Relaxed crystal structures

RbNa2AuO2 (Pnnm), relaxed in r2SCAN:
{"group": "Pnnm", "cell": {"a": 5.631, "b": 9.896, "c": 4.045}, "sites": [["Rb", "2a", 0, 0, 0], ["Na", "4g", 0.4334, 0.2267, 0], ["Au", "2c", 0, 0.5, 0], ["O", "4g", 0.2251, 0.6578, 0]]}

CsK2AuO2 (Pnnm), relaxed in r2SCAN:
{"group": "Pnnm", "cell": {"a": 6.043, "b": 10.737, "c": 4.542}, "sites": [["Cs", "2a", 0, 0, 0], ["K", "4g", 0.4252, 0.2304, 0], ["Au", "2c", 0, 0.5, 0], ["O", "4g", 0.2273, 0.6364, 0]]}

CsRb2AuO2 (Pnnm), relaxed in r2SCAN:
{"group": "Pnnm", "cell": {"a": 6.142, "b": 11.259, "c": 4.639}, "sites": [["Cs", "2a", 0, 0, 0], ["Rb", "4g", 0.4147, 0.2344, 0], ["Au", "2c", 0, 0.5, 0], ["O", "4g", 0.2333, 0.6251, 0]]}

Cs2NaAuO2 (Ibam), relaxed in r2SCAN:
{"group": "Ibam", "cell": {"a": 5.138, "b": 18.007, "c": 6.095}, "sites": [["Cs", "8j", 0.2414, 0.3419, 0], ["Na", "4b", 0.5, 0, 0.25], ["Au", "4c", 0, 0, 0], ["O", "8j", 0.2753, 0.0835, 0]]}

KAg2AuO2 (Ibam), relaxed in r2SCAN:
{"group": "Ibam", "cell": {"a": 6.052, "b": 11.099, "c": 6.395}, "sites": [["K", "4b", 0.5, 0, 0.25], ["Ag", "8e", 0.25, 0.25, 0.25], ["Au", "4c", 0, 0, 0], ["O", "8j", 0.2457, 0.1266, 0]]}

Cs2LiAuO2 (Fmmm), relaxed in r2SCAN:
{"group": "Fmmm", "cell": {"a": 13.985, "b": 14.134, "c": 6.194}, "sites": [["Cs", "16o", 0.3505, 0.1564, 0], ["Li", "8g", 0.1373, 0, 0], ["Au", "8h", 0, 0.1282, 0], ["O", "16o", 0.1444, 0.1278, 0]]}

CsRbLi2O2 (Immm), relaxed in r2SCAN:
{"group": "Immm", "cell": {"a": 9.711, "b": 9.587, "c": 5.934}, "sites": [["Cs", "4h", 0, 0.3068, 0.5], ["Rb", "4f", 0.1808, 0.5, 0], ["Li", "8n", 0.1364, 0.1384, 0], ["O", "4e", 0.2576, 0, 0], ["O", "4g", 0, 0.2621, 0]]}
